Relaxed structures: amorphous SiO2/HfO2 with an oxide layer of 50% Ac and 50% Ga

Each slab has the added oxide between SiO2 below and HfO2 above. Learned potentials melted, quenched and relaxed it. DFT then relaxed only its middle, for up to 12 steps.

A slab (Ac4Ga4Hf24O108Si24), relaxed in r2SCAN:
164
Lattice="10.5 0 0 0 10.5 0 0 0 29" pbc="T T F"
O 6.786 10.088 5.091
O 1.712 0.873 5.219
O 9.535 0.22 5.296
O 4.285 0.281 5.284
O 4.627 8.132 5.35
O 7.779 2.079 5.65
O 3.583 2.873 5.643
O 4.343 5.45 5.597
O 2.183 6.984 5.665
Si 5.308 9.598 5.701
Si 8.001 0.454 5.829
Si 3.167 1.306 5.851
Si 0.483 0.132 6.031
O 9.868 6.897 5.975
Si 3.774 6.914 6.062
O 8.024 4.979 6.242
O 0.832 9.074 6.304
Si 4.42 4.039 6.425
Si 0.841 7.464 6.453
Si 7.532 3.424 6.574
O 5.934 3.531 6.632
Si 8.569 6.41 6.864
O 7.524 7.674 7.106
O 5.565 9.463 7.298
O 7.997 10.326 7.358
O 0.487 0.898 7.477
O 3.092 1.121 7.457
O 3.866 6.94 7.706
O 8.294 2.97 7.925
O 3.903 4.361 7.94
Si 7.041 9.083 7.86
O 1.005 6.893 7.977
Si 1.804 0.98 8.422
O 9.058 6.115 8.375
Si 3.947 5.738 8.813
O 1.916 9.936 8.973
Si 10.379 6.732 9.149
O 5.543 5.875 9.286
Si 7.68 2.518 9.415
O 6.699 1.212 9.542
O 6.979 9.077 9.454
O 1.736 1.976 9.673
O 0.009 8.211 9.915
O 6.862 3.757 10.053
O 3.094 5.79 10.188
Si 1.2 9.297 10.257
O 8.971 2.279 10.369
O 10.387 5.687 10.384
Si 6.388 10.319 10.387
Si 6.366 5.216 10.517
O 4.787 10.035 10.665
O 7.71 6.068 10.989
O 0.522 0.056 11.062
Si 1.453 1.451 11.203
O 2.396 8.727 11.193
Si 9.222 5.713 11.544
O 4.661 7.534 11.482
Si 3.904 6.086 11.613
Si 3.969 9.009 11.633
O 5.22 5.086 11.698
Si 9.44 2.716 11.844
O 7.158 10.212 11.764
O 0.549 2.575 11.944
O 2.715 1.167 12.103
O 9.137 4.251 12.197
O 9.759 6.73 12.677
O 3.006 6.114 12.946
O 8.778 1.855 13.018
Ac 8.51 8.862 12.979
O 3.992 9.236 13.241
O 6.917 6.932 13.825
O 0.015 0.136 14.047
Ac 2.406 0.342 14.269
Si 9.331 1.18 14.39
Ac 0.88 5.814 14.5
Ac 4.654 7.23 14.73
O 8.134 0.119 14.753
O 8.749 4.996 14.942
Si 7.728 6.259 15.061
O 3.077 4.744 15.409
O 8.737 7.533 15.418
O 9.629 2.255 15.54
O 4.319 1.422 15.697
O 3.282 8.968 16.043
O 6.535 5.824 16.108
O 0.865 7.8 16.075
O 5.96 9.291 16.123
Ga 7.251 0.154 16.302
Ga 9.184 3.817 16.326
O 1.866 1.956 16.371
Hf 3.515 3.185 16.428
Ga 4.5 10.337 16.624
O 0.251 4.805 16.762
O 7.001 1.788 16.979
Hf 9.579 8.31 17.046
Hf 2.004 8.625 17.627
O 8.192 9.663 17.578
O 0.472 9.985 17.646
O 5.047 3.733 17.78
O 8.118 4.079 17.826
O 2.713 6.718 18.033
O 8.064 7.054 18.008
O 3.045 10.498 17.979
Hf 6.409 5.274 18.12
O 5.39 7.072 18.148
Hf 1.283 1.336 18.154
O 2.447 3.604 18.202
Hf 1.234 5.339 18.425
O 5.584 10.457 18.374
O 0.139 7.393 18.591
Hf 6.611 8.643 18.559
Ga 6.39 1.693 18.656
O 10.26 2.42 18.701
Hf 8.916 3.448 19.638
Hf 3.839 3.605 19.7
O 10.237 5.085 19.744
Hf 3.942 6.989 19.71
O 4.883 1.872 19.774
O 5.034 5.215 19.819
Hf 9.033 6.793 19.772
Hf 3.964 10.454 19.795
O 2.541 8.71 19.853
O 2.326 1.529 20.022
O 7.579 1.983 20.028
O 7.641 5.255 20.032
O 5.074 8.696 20.041
O 7.785 8.45 20.145
O 2.463 5.257 20.175
O 8.826 3.448 21.788
O 3.575 3.452 21.791
O 8.825 6.947 21.788
O 3.576 6.951 21.79
O 3.575 10.449 21.79
O 8.824 10.447 21.788
O 1.047 3.448 21.987
O 6.298 3.447 21.985
O 6.296 6.948 21.983
O 1.047 6.95 21.985
O 6.296 10.448 21.984
O 1.047 10.45 21.986
Hf 2.159 1.699 22.274
Hf 7.409 1.698 22.27
Hf 2.16 5.201 22.274
Hf 7.41 5.198 22.27
Hf 2.161 8.7 22.273
Hf 7.409 8.699 22.271
Hf 4.824 3.448 23.375
Hf 10.072 3.447 23.374
Hf 4.823 6.947 23.374
Hf 10.072 6.947 23.374
Hf 4.824 10.447 23.375
Hf 10.074 10.447 23.375
O 3.526 1.701 23.748
O 8.775 1.701 23.746
O 3.526 5.205 23.75
O 8.776 5.2 23.747
O 3.526 8.701 23.749
O 8.776 8.699 23.746
O 0.718 1.697 23.798
O 5.968 1.698 23.797
O 0.717 5.198 23.796
O 5.968 5.197 23.796
O 0.718 8.698 23.798
O 5.969 8.697 23.794

A slab (Ac4Ga4Hf24O108Si24), relaxed in r2SCAN:
164
Lattice="10.5 0 0 0 10.5 0 0 0 29" pbc="T T F"
O 10.209 9.089 5.218
O 7.659 10.104 5.209
O 9.969 1.146 5.306
O 5.818 1.536 5.323
O 5.078 9.391 5.283
O 4.571 6.675 5.399
O 2.568 8.235 5.419
O 1.618 2.688 5.569
Si 9.177 10.267 5.739
Si 6.171 0 5.785
O 4.926 4.071 5.77
O 2.42 5.132 5.81
Si 4.148 8.184 5.873
Si 1.2 8.951 5.933
O 1.77 10.483 5.944
O 7.561 3.459 5.958
Si 0.911 1.338 6.075
Si 6.017 2.934 6.163
Si 4.015 5.354 6.188
Si 1.333 4.062 6.404
O 10.188 4.301 6.41
Si 8.727 3.839 7.047
O 0.701 8.116 7.237
O 6.209 0.022 7.415
O 9.097 10.41 7.379
O 4.386 8.223 7.495
O 0.667 1.459 7.674
O 5.759 2.565 7.733
O 4.184 5.686 7.796
O 1.819 3.884 7.925
O 8.077 5.046 7.909
O 8.884 2.545 8.021
Si 9.695 1.157 8.265
Si 5.887 1.155 8.524
Si 4.749 7.035 8.556
O 6.361 6.863 8.766
Si 0.97 7.788 8.771
O 4.476 0.234 8.96
O 1.409 6.23 9.01
O 2.199 8.91 9.072
Si 7.209 5.511 9.197
Si 1.943 4.721 9.345
Si 3.584 9.535 9.641
O 6.056 4.459 9.734
O 9.685 0.788 9.8
O 6.809 1.301 9.806
O 10.28 8.164 9.785
O 3.428 4.971 10.031
O 4.395 8.022 9.954
O 4.238 2.507 10.174
O 8.392 5.71 10.251
O 1.196 3.843 10.504
Si 4.696 4.047 10.502
O 3.274 10.374 11.026
O 6.658 9.542 11.12
Si 6.676 0.613 11.286
Si 3.844 1.391 11.337
Si 9.626 0.767 11.397
Si 10.291 8.263 11.442
O 6.521 6.596 11.666
Si 8.087 6.182 11.797
Ga 5.734 8.161 11.755
O 10.114 9.839 11.886
O 8.096 1.108 11.964
O 5.327 1.165 12.029
O 10.474 2.015 11.982
Si 1.255 3.059 11.952
O 8.996 7.511 12.045
O 1.166 7.698 11.992
O 2.622 2.131 12.125
O 4.831 4.193 12.097
O 8.379 4.985 12.781
O 1.119 4.004 13.227
O 4.768 8.337 13.255
Ac 2.638 6.825 13.55
Si 4.941 4.295 13.72
Ac 8.507 3.008 13.95
O 5.749 5.612 14.139
O 3.423 4.487 14.335
O 5.69 2.996 14.369
O 0.173 2.219 15.037
O 8.226 0.758 15.147
Ga 5.335 8.35 15.058
Hf 1.836 3.322 15.189
O 0.708 9.596 15.314
O 1.29 6.448 15.54
O 3.331 2.058 15.564
O 3.625 7.898 15.633
O 5.571 10.1 15.69
Ga 6.487 5.443 15.845
O 8.883 7.054 15.87
O 7.784 4.102 16.017
Hf 10.067 0.573 16.12
Ga 4.942 2.842 16.095
O 6.347 7.261 16.145
Hf 0.116 7.871 16.268
Ac 3.079 10.235 16.439
O 5.005 4.593 16.701
Hf 7.194 0.273 16.784
O 9.014 9.453 16.985
O 1.783 3.827 17.107
Ac 3.088 6.04 17.327
O 1.044 1.073 17.388
O 6.018 2.016 17.42
O 8.653 1.649 17.54
Hf 7.954 7.517 17.528
O 1.529 8.553 17.632
Hf 8.012 3.502 17.952
O 7.231 5.621 18.038
O 6.706 9.144 17.953
O 9.878 6.992 18.287
O 3.517 1.765 18.521
Hf 1.692 2.334 18.78
O 9.641 4.132 18.754
O 4.61 7.053 18.87
O 3.658 9.516 18.918
O 4.401 4.142 19.424
Hf 5.217 2.266 19.459
Hf 5.775 5.579 19.485
Hf 5.504 8.96 19.503
Hf 1.814 9.122 19.455
Hf 0.159 5.594 19.568
O 6.883 3.612 19.751
O 6.167 0.426 19.89
O 1.518 4.103 19.886
O 1.491 0.53 19.964
O 1.585 7.17 19.978
O 6.836 7.412 20.023
O 0.216 2.134 21.599
O 5.467 2.137 21.604
O 0.221 5.637 21.602
O 5.47 5.635 21.603
O 0.219 9.139 21.602
O 5.47 9.138 21.604
O 2.745 2.136 21.801
O 7.995 2.135 21.799
O 2.749 5.634 21.8
O 7.998 5.636 21.797
O 2.748 9.136 21.8
O 7.997 9.136 21.806
Hf 1.634 0.385 22.085
Hf 6.884 0.386 22.089
Hf 1.635 3.886 22.086
Hf 6.884 3.885 22.086
Hf 1.636 7.385 22.086
Hf 6.886 7.385 22.088
Hf 4.22 2.135 23.191
Hf 9.471 2.134 23.187
Hf 4.222 5.634 23.189
Hf 9.471 5.634 23.187
Hf 4.222 9.136 23.189
Hf 9.474 9.134 23.19
O 0.27 0.386 23.559
O 3.076 0.386 23.612
O 5.518 0.387 23.561
O 8.328 0.387 23.614
O 0.267 3.885 23.557
O 3.075 3.886 23.615
O 5.517 3.884 23.56
O 8.326 3.886 23.61
O 0.269 7.387 23.558
O 3.078 7.386 23.611
O 5.519 7.384 23.56
O 8.327 7.383 23.614

A slab (Ac4Ga4Hf24O108Si24), relaxed in r2SCAN:
164
Lattice="10.5 0 0 0 10.5 0 0 0 30" pbc="T T F"
O 7.376 3.233 5.372
O 6.539 0.26 5.78
Si 7.037 1.801 6.157
O 9.09 5.178 6.272
O 6.461 5.6 6.326
Si 7.638 4.477 6.413
O 8.537 1.467 6.685
O 10.352 9.984 6.742
O 4.227 7.091 6.786
O 6.605 8.215 6.845
O 5.668 2.308 6.897
O 0.634 2.072 6.965
O 10.481 7.232 7
Si 6.073 9.755 6.997
O 4.453 9.65 7.134
Si 5.798 6.813 7.155
Si 9.944 0.983 7.272
O 2.06 8.692 7.267
O 3.15 3.108 7.362
O 0.946 4.693 7.374
Si 10.15 5.696 7.397
Si 0.469 8.68 7.517
Si 3.575 8.362 7.604
Si 1.544 3.213 7.703
O 7.687 3.846 7.911
Si 4.573 2.698 8.023
O 6.627 10.364 8.412
O 5.784 6.479 8.762
O 9.738 0.863 8.872
O 5.279 3.87 8.938
O 9.519 5.755 8.891
O 4.537 1.378 8.979
O 0.088 8.867 9.099
O 3.736 7.984 9.193
O 1.504 2.949 9.291
Si 6.876 3.673 9.295
Si 5.978 0.838 9.544
O 6.995 2.104 9.704
Si 10.027 10.161 9.931
Si 5.063 7.251 9.965
Si 8.77 5.729 10.307
O 7.52 4.673 10.354
O 8.231 7.214 10.36
O 6.047 8.409 10.578
O 8.612 9.754 10.626
O 0.773 0.574 10.658
Si 0.955 2.266 10.681
O 4.524 6.238 11.034
O 5.638 0.385 11.065
Si 7.64 8.482 11.087
O 10.058 2.868 11.188
Ac 2.935 9.911 11.449
O 9.698 5.4 11.557
O 0.987 8.599 11.632
O 2.158 2.408 11.776
Si 9.811 3.999 12.387
O 3.126 4.809 12.644
Si 4.363 5.86 12.644
Si 5.924 0.732 12.724
O 7.738 8.364 12.678
O 5.73 2.284 12.988
O 7.449 0.337 13.095
Si 2.244 3.521 13.094
O 0.691 4.048 13.206
O 5.705 5.218 13.209
O 3.999 7.337 13.245
Si 0.671 8.609 13.202
O 8.536 3.699 13.314
O 4.736 10.204 13.279
O 9.917 9.652 13.525
Si 8.273 9.551 13.694
Ga 6.59 3.724 13.783
O 2.078 9.403 13.75
O 0.466 7.248 14.008
Ga 3.897 8.799 14.285
O 2.687 2.798 14.408
O 7.876 9.334 15.193
Ga 8.876 3.912 15.432
O 7.056 3.782 15.532
O 9.251 5.714 15.457
Si 0.088 6.621 15.529
O 10.2 2.871 15.978
O 3.654 8.944 16.026
O 1.363 5.873 16.131
Ac 1.232 10.066 16.285
O 10.153 7.987 16.366
Ac 1.814 3.493 16.611
O 2.712 1.116 17.148
O 6.449 8.089 17.055
Hf 8.404 8.857 17.082
O 9.597 0.006 17.265
Ga 4.797 8.696 17.401
Ac 6.387 5.886 18.308
O 4.183 7.392 18.595
O 8.537 7.393 18.597
O 4.198 4.674 18.756
O 4.69 9.944 18.795
O 8.021 1.922 18.94
O 0.973 2.018 18.865
O 1.119 4.731 18.93
O 8.438 4.694 18.853
O 7.795 9.856 18.885
O 1.245 9.971 18.866
O 4.702 1.977 18.967
O 1.109 7.254 18.962
Hf 2.853 0.899 19.127
Hf 9.797 0.84 19.151
Hf 2.763 6.064 19.338
Hf 9.945 6.054 19.324
Hf 6.336 0.872 19.422
O 6.321 7.538 20.298
Hf 8.08 3.436 20.433
Hf 4.599 3.47 20.418
Hf 8.053 8.555 20.44
Hf 1.118 8.681 20.437
Hf 1.037 3.363 20.476
Hf 4.585 8.61 20.47
O 2.808 2.331 20.597
O 9.799 2.292 20.706
O 6.314 4.743 20.726
O 6.357 2.259 20.84
O 2.877 7.503 20.793
O 9.821 7.498 20.773
O 9.822 10.045 20.755
O 2.915 10.052 20.843
O 2.837 4.829 20.95
O 9.891 4.82 20.947
O 6.281 10.026 20.948
O 1.093 3.66 22.566
O 4.587 3.661 22.564
O 8.09 3.665 22.559
O 1.088 8.911 22.562
O 4.596 8.912 22.56
O 8.087 8.913 22.563
O 8.091 0.941 22.747
O 1.089 0.936 22.762
O 4.593 0.936 22.756
O 1.093 6.186 22.758
O 4.59 6.188 22.754
O 8.09 6.189 22.755
Hf 2.841 5.071 23.05
Hf 6.339 5.073 23.045
Hf 9.84 5.075 23.045
Hf 2.84 10.324 23.045
Hf 6.343 10.321 23.045
Hf 9.838 10.323 23.046
Hf 1.09 2.409 24.15
Hf 4.592 2.406 24.147
Hf 8.09 2.408 24.142
Hf 1.091 7.657 24.145
Hf 4.592 7.657 24.145
Hf 8.089 7.658 24.146
O 2.84 3.699 24.524
O 6.339 3.698 24.515
O 9.839 3.701 24.517
O 6.34 8.95 24.521
O 2.841 8.95 24.514
O 9.835 8.951 24.518
O 2.842 1.258 24.573
O 6.345 1.256 24.57
O 9.835 1.26 24.573
O 2.842 6.51 24.573
O 6.339 6.507 24.572
O 9.84 6.509 24.571

A slab (Ac4Ga4Hf24O108Si24), relaxed in r2SCAN:
164
Lattice="10.5 0 0 0 10.5 0 0 0 29" pbc="T T F"
O 6.931 1.698 5.044
O 6.355 4.455 5.274
O 7.755 9.486 5.268
O 8.863 3.273 5.393
O 6.727 7.056 5.543
O 9.401 7.14 5.631
Si 7.271 3.165 5.688
Si 6.895 0.259 5.846
O 5.298 10.439 5.848
O 0.881 2.665 5.881
Si 8.002 7.991 5.93
O 4.234 6.1 5.958
Si 5.842 5.8 6.089
O 1.516 6.285 6.097
O 3.029 1.208 6.466
Si 10.006 3.238 6.53
O 3.01 3.944 6.488
Si 10.464 6.344 6.637
Si 2.876 5.554 6.682
Si 2.219 2.569 6.8
O 10.113 4.796 6.976
Si 4.367 0.51 7.051
O 7.133 3.147 7.301
O 7.339 0.576 7.404
O 8.03 8.326 7.515
O 6.109 5.636 7.676
O 9.803 2.257 7.849
O 5.075 1.674 7.954
O 4.183 9.731 8.013
O 10.271 7.116 8.061
Si 6.678 1.872 8.171
O 2.779 5.827 8.281
O 1.797 2.549 8.38
Si 8.895 7.682 8.719
Si 6.272 5.918 9.203
O 7.665 6.767 9.531
Si 3.578 9.648 9.529
Si 3.282 6.648 9.612
O 2.782 8.195 9.628
Si 2.543 2.074 9.703
O 4.971 6.824 9.696
O 2.636 0.457 9.757
O 6.677 2.093 9.78
O 9.392 8.722 9.867
O 3.988 2.809 10.072
O 6.092 4.58 10.059
Si 5.545 3.088 10.404
O 4.71 9.68 10.656
O 1.525 2.565 10.868
O 2.87 5.88 11.011
Si 9.761 8.876 11.44
Ac 6.177 8.298 11.644
O 0.461 9.918 11.893
O 5.675 3.039 12.018
O 10.069 7.415 12.057
O 8.403 9.452 12.137
Si 1.639 2.833 12.409
Si 3.08 5.464 12.597
O 8.209 3.708 12.76
O 2.912 3.778 12.814
O 4.63 5.86 12.945
O 7.238 1.26 13.045
Si 6.883 2.794 13.045
O 0.289 3.464 12.986
O 7.309 6.464 13.034
O 1.883 1.394 13.19
Si 0.995 10.486 13.309
Ga 9.075 6.88 13.442
O 2.055 6.025 13.678
Si 9.46 3.847 13.781
Ga 6.115 5.344 13.842
O 6.382 9.131 13.998
Hf 8.076 10.288 14.038
O 1.986 9.529 14.125
O 10.179 0.396 14.26
O 6.255 3.531 14.414
O 9.623 5.366 14.367
O 8.795 8.206 14.727
O 9.224 2.936 15.103
Ga 7.029 7.889 15.208
Ac 3.621 2.199 15.294
O 6.383 6.16 15.564
O 7.517 0.832 15.679
O 3.695 7.409 15.682
O 1.389 2.846 15.798
Ac 1.262 5.587 15.84
Hf 2.696 9.114 15.93
O 4.318 10.43 15.889
Hf 10.495 1.526 16.073
O 4.196 4.251 16.43
Ga 6.04 0.126 16.556
O 1.192 0.034 16.691
O 1.128 7.863 16.705
O 6.829 8.922 16.723
Hf 4.714 6.224 16.788
Ac 7.632 3.36 17.044
O 6.052 1.644 17.78
O 9.347 1.643 17.766
O 3.355 1.89 17.901
O 9.927 4.308 17.876
O 2.969 5.856 17.957
O 2.955 9.071 18.092
O 5.65 7.251 18.223
Hf 0.654 9.088 18.252
O 9.222 9.091 18.291
Hf 3.884 3.856 18.506
O 5.847 4.671 18.5
Hf 7.333 8.748 18.713
O 1.873 3.529 18.84
O 5.49 9.792 18.765
Si 0.344 4.053 19.163
Si 4.024 9.274 19.254
O 0.68 0.338 19.459
Hf 2.326 1.519 19.597
Hf 9.207 1.139 19.719
Hf 5.846 1.192 19.763
Hf 2.23 6.451 19.823
Hf 5.692 6.172 19.889
O 1.043 8.064 19.936
O 7.566 10.428 19.879
O 0.596 5.397 19.991
O 3.715 0.093 20.137
O 7.52 2.445 20.084
O 4.201 2.607 20.196
O 0.055 2.769 20.179
O 3.914 5.253 20.193
O 7.32 7.475 20.205
O 4.059 7.916 20.191
O 2.255 1.425 21.896
O 5.758 1.426 21.896
O 9.253 1.419 21.893
O 2.249 6.674 21.894
O 5.756 6.676 21.891
O 9.258 6.669 21.892
O 9.255 3.945 22.088
O 2.256 3.95 22.085
O 5.755 3.952 22.082
O 2.255 9.2 22.085
O 5.755 9.202 22.083
O 9.257 9.197 22.085
Hf 0.505 2.832 22.377
Hf 4.005 2.835 22.377
Hf 7.504 2.832 22.378
Hf 0.505 8.08 22.378
Hf 4.004 8.086 22.375
Hf 7.504 8.084 22.373
Hf 2.256 0.167 23.478
Hf 5.756 0.168 23.476
Hf 9.255 0.166 23.476
Hf 2.255 5.418 23.476
Hf 5.755 5.419 23.473
Hf 9.255 5.417 23.477
O 0.503 1.457 23.848
O 4.005 1.46 23.848
O 4.003 6.71 23.844
O 7.504 6.711 23.844
O 7.506 1.459 23.852
O 0.506 4.267 23.903
O 4.006 4.269 23.902
O 7.502 4.269 23.903
O 0.502 6.708 23.853
O 0.506 9.516 23.904
O 4.006 9.518 23.904
O 7.504 9.518 23.9

A slab (Ac4Ga4Hf24O108Si24), relaxed in r2SCAN:
164
Lattice="10.5 0 0 0 10.5 0 0 0 29" pbc="T T F"
O 0.493 5.216 5.091
O 2.573 7.153 5.279
O 10.473 7.84 5.534
O 10.097 2.412 5.695
Si 1.056 6.641 5.717
O 5.292 7.533 5.799
O 3.752 9.564 5.831
O 7.954 8.522 5.944
Si 0.107 3.94 6.083
Si 3.743 7.962 6.131
O 7.368 5.939 6.159
O 5.491 1.182 6.298
Si 6.806 7.455 6.415
O 10.063 10.273 6.421
Si 9.496 8.738 6.487
O 2.925 1.389 6.57
Si 4.159 0.345 6.723
O 8.011 1.134 6.831
Si 9.605 1.288 6.803
O 1.523 3.655 6.787
O 6.892 3.44 6.952
O 9.396 4.462 7.021
Si 6.64 1.864 7.229
Si 7.82 4.749 7.184
O 1.114 6.364 7.309
Si 2.595 2.684 7.461
O 3.295 7.754 7.696
O 3.906 3.559 7.78
O 6.683 7.696 8.026
O 9.544 8.254 8.048
O 5.128 5.672 8.248
O 10.08 1.79 8.297
O 4.412 10.347 8.26
Si 2.109 6.927 8.441
O 7.615 5.301 8.703
O 6.284 1.548 8.794
O 2.072 2.208 8.897
Si 4.027 4.717 8.901
Si 6.416 6.373 8.911
O 2.708 5.608 9.187
O 1.268 7.895 9.418
Si 5.26 0.438 9.479
Si 0.621 2.038 9.575
Si 10.132 8.059 9.574
O 4.616 4.1 10.24
O 6.029 9.724 10.191
O 4.048 0.969 10.415
O 10.139 3.028 10.399
O 9.497 6.857 10.376
O 6.423 6.952 10.422
O 9.848 9.474 10.428
O 1.253 1.299 11.012
Si 6.223 8.461 11.216
Si 2.957 1.273 11.552
O 6.129 2.565 11.647
Ac 8.243 5.275 11.625
Si 4.805 3.553 11.776
O 7.677 8.833 11.867
Si 9.069 9.606 11.851
Ga 10.044 2.063 11.966
O 8.723 0.769 12.133
O 3.373 2.738 12.098
O 5.09 8.198 12.258
O 3.084 0.173 12.73
O 5.123 4.723 12.781
Ga 6.876 1.554 12.929
O 9.762 3.517 12.992
O 10.018 9.128 13.067
O 7.598 6.301 13.388
O 5.787 0.202 13.479
Si 4.207 0.002 13.931
Ac 5.428 6.681 14.139
O 1.179 4.702 14.321
O 7.426 2.423 14.396
Si 10.418 3.7 14.478
Si 10.065 8.98 14.696
O 4.203 9.155 14.828
O 3.943 1.203 14.999
O 0.313 2.233 14.983
O 10.087 7.449 15.153
O 8.943 10.007 15.326
O 9.3 4.474 15.441
O 3.042 6.334 15.412
O 0.882 9.7 15.357
Si 2.152 5.025 15.604
Hf 7.529 3.401 16.091
O 2.885 3.682 16.058
Ac 6.565 10.368 16.142
O 6.7 7.962 16.237
Hf 10.307 0.823 16.329
O 6.506 5.191 16.299
Ga 9.794 6.111 16.283
Ac 2.686 8.471 16.647
Hf 3.507 1.94 16.77
O 8.733 1.942 16.844
O 5.955 2.286 16.819
O 0.984 5.361 16.773
O 1.657 0.951 17.359
O 4.289 0.149 17.592
Hf 6.644 6.642 17.563
O 8.752 6.445 17.763
O 4.646 7.146 17.887
O 9.841 10.441 18.19
O 4.153 3.095 18.406
O 7.837 3.823 18.429
O 0.746 7.218 18.498
O 6.743 0.302 18.642
Ga 1.122 5.4 18.693
Hf 6.396 2.339 18.825
O 1.022 3.523 18.975
O 2.628 9.25 19.201
Hf 1.131 0.111 19.294
O 7.943 8.448 19.395
Hf 9.553 7.282 19.56
Hf 4.302 10.405 19.593
Hf 9.419 3.307 19.663
O 2.671 5.402 19.708
Hf 8.498 10.381 19.731
Hf 4.142 6.837 19.769
O 2.625 1.321 19.912
Hf 2.96 3.296 19.899
O 7.98 1.894 20.06
O 10.086 5.293 20.116
O 10.434 1.559 20.226
O 5.439 5.483 20.177
O 5.101 8.688 20.227
O 10.408 9.055 20.234
O 5.145 1.73 20.279
O 3.945 0.02 21.838
O 9.196 0.017 21.834
O 3.945 3.524 21.84
O 9.197 3.518 21.83
O 3.945 7.02 21.841
O 9.194 7.018 21.831
O 1.225 0.017 22.037
O 6.475 0.016 22.024
O 1.226 3.515 22.034
O 6.476 3.516 22.025
O 1.226 7.018 22.036
O 6.472 7.014 22.032
Hf 0.113 1.766 22.319
Hf 5.36 1.766 22.315
Hf 0.113 5.266 22.316
Hf 5.358 5.264 22.323
Hf 0.112 8.766 22.319
Hf 5.36 8.766 22.318
Hf 2.699 0.016 23.425
Hf 7.946 0.014 23.416
Hf 2.698 3.516 23.427
Hf 7.948 3.514 23.415
Hf 2.698 7.016 23.427
Hf 7.949 7.013 23.417
O 3.995 1.77 23.792
O 6.802 1.764 23.839
O 9.244 1.769 23.79
O 1.552 5.267 23.846
O 3.995 5.267 23.802
O 6.803 5.262 23.845
O 9.244 5.264 23.787
O 3.997 8.769 23.796
O 6.804 8.767 23.84
O 9.245 8.763 23.79
O 1.553 1.767 23.851
O 1.554 8.767 23.85

A slab (Ac4Ga4Hf24O108Si24), relaxed in r2SCAN:
164
Lattice="10.5 0 0 0 10.5 0 0 0 29" pbc="T T F"
O 1.396 0.926 5.132
O 4.021 1.155 5.174
O 2.792 8.955 5.179
O 6.609 2.054 5.328
O 0.823 3.657 5.438
Si 2.76 0.124 5.593
O 9.337 1.757 5.58
O 4.261 6.503 5.629
O 4.731 3.863 5.702
Si 0.438 2.083 5.822
Si 5.057 2.26 5.86
O 1.676 6.366 6.027
Si 2.963 7.455 6.01
O 9.622 5.495 6.239
Si 7.914 2.068 6.333
Si 0.707 5.04 6.376
Si 5.08 5.308 6.427
O 6.716 5.609 6.44
O 8.079 3.522 7.037
Si 8.201 5.135 7.009
O 2.84 0.066 7.212
O 0.707 1.94 7.404
O 7.493 1.018 7.523
O 5.08 1.998 7.473
O 3.342 8.028 7.487
O 5.368 9.921 7.786
O 1.086 4.467 7.888
O 4.499 5.243 7.957
Si 3.788 9.513 7.98
Si 6.01 0.874 8.202
O 8.447 5.785 8.466
Si 0.792 3.009 8.607
O 9.854 2.966 9.33
Si 4.351 5.553 9.531
O 3.542 9.51 9.557
O 5.903 0.932 9.782
O 1.819 2.781 9.804
O 3.471 6.863 9.97
O 5.83 5.751 10.141
Si 8.773 5.855 10.076
O 3.77 4.278 10.286
O 10.298 6.236 10.487
Si 3.86 8.323 10.594
O 7.982 1.956 10.827
Si 9.198 2.962 10.797
O 7.881 7.027 10.775
O 8.547 4.453 10.908
Si 2.475 3.659 10.999
O 5.43 8.201 11.003
Si 6.661 1.142 11.176
Si 6.338 6.871 11.191
O 1.624 4.877 11.675
O 10.269 2.442 11.946
O 3.012 8.812 11.852
O 7.142 10.269 11.855
Si 0.468 6.015 11.969
O 5.684 2.026 12.104
O 2.963 2.534 12.07
O 0.704 10.363 12.222
O 0.901 7.539 12.469
Si 1.627 9.033 12.629
O 6.138 6.371 12.73
Si 4.36 2.538 12.894
Si 10.488 1.154 12.969
O 4.573 4.136 13.188
O 10.071 5.473 13.208
Si 7.902 10.028 13.291
O 8.98 0.772 13.451
O 8.548 8.595 13.515
Si 5.707 5.145 13.743
O 7.053 4.227 13.924
O 4.324 1.669 14.232
O 1.961 9.27 14.159
O 0.767 1.589 14.357
Ga 8.753 4.866 14.377
O 6.792 10.326 14.438
O 5.115 5.878 15.048
Ac 10.479 7.675 15.206
Ac 6.763 2.056 15.332
Ac 6.789 7.913 15.334
O 9.092 3.39 15.496
O 2.473 6.241 15.545
O 8.563 6.239 15.483
Ac 2.847 0.5 15.732
Ga 0.28 2.774 15.757
Ga 3.548 4.774 15.943
O 1.925 3.523 16.136
Ga 3.204 7.743 16.197
O 4.636 8.901 16.222
O 4.929 3.514 16.251
O 8.757 8.924 16.349
O 1.755 8.89 16.538
O 0.022 2.324 17.622
O 6.973 2.373 17.813
O 3.438 4.931 17.958
O 6.789 7.657 17.965
O 3.396 2.372 18.101
O 10.408 4.816 18.12
O 6.95 4.864 18.119
O 3.379 7.607 18.11
O 10.436 7.59 18.058
O 6.808 10.169 18.074
O 10.426 10.119 18.229
O 3.355 10.204 18.186
Hf 1.7 3.59 18.316
Hf 5.205 3.578 18.295
Hf 8.662 3.707 18.318
Hf 8.66 8.865 18.293
Hf 5.128 8.894 18.424
Hf 1.566 8.839 18.554
Hf 6.939 1.003 19.56
Hf 10.398 1.009 19.62
Hf 3.411 6.218 19.631
Hf 10.389 6.238 19.598
Hf 6.875 6.293 19.577
Hf 3.412 1.057 19.658
O 8.718 2.201 19.655
O 5.246 2.146 19.765
O 1.561 2.174 19.779
O 8.618 7.359 19.766
O 1.646 7.351 19.946
O 5.138 7.417 19.868
O 1.731 4.842 20.001
O 8.661 4.845 20.034
O 5.104 4.869 20.002
O 8.607 10.172 20.049
O 5.146 10.147 20.073
O 1.663 10.175 20.131
O 3.407 0.776 21.733
O 6.896 0.777 21.734
O 10.397 0.776 21.731
O 3.405 6.025 21.733
O 6.899 6.027 21.733
O 10.401 6.028 21.731
O 3.403 3.495 21.922
O 6.905 3.497 21.924
O 10.401 3.497 21.921
O 3.401 8.747 21.932
O 6.895 8.746 21.933
O 10.397 8.748 21.935
Hf 1.653 4.611 22.209
Hf 5.153 4.613 22.209
Hf 8.652 4.611 22.211
Hf 1.649 9.859 22.216
Hf 5.149 9.864 22.221
Hf 8.645 9.86 22.218
Hf 3.401 2.025 23.316
Hf 6.901 2.025 23.318
Hf 10.399 2.024 23.315
Hf 3.399 7.271 23.321
Hf 6.896 7.271 23.322
Hf 10.398 7.27 23.321
O 1.649 0.725 23.688
O 5.149 0.728 23.697
O 8.646 0.725 23.69
O 1.65 3.167 23.734
O 5.152 3.171 23.736
O 8.654 3.169 23.74
O 1.649 5.971 23.687
O 5.15 5.974 23.691
O 8.649 5.973 23.689
O 1.649 8.414 23.744
O 5.146 8.418 23.75
O 8.645 8.415 23.745
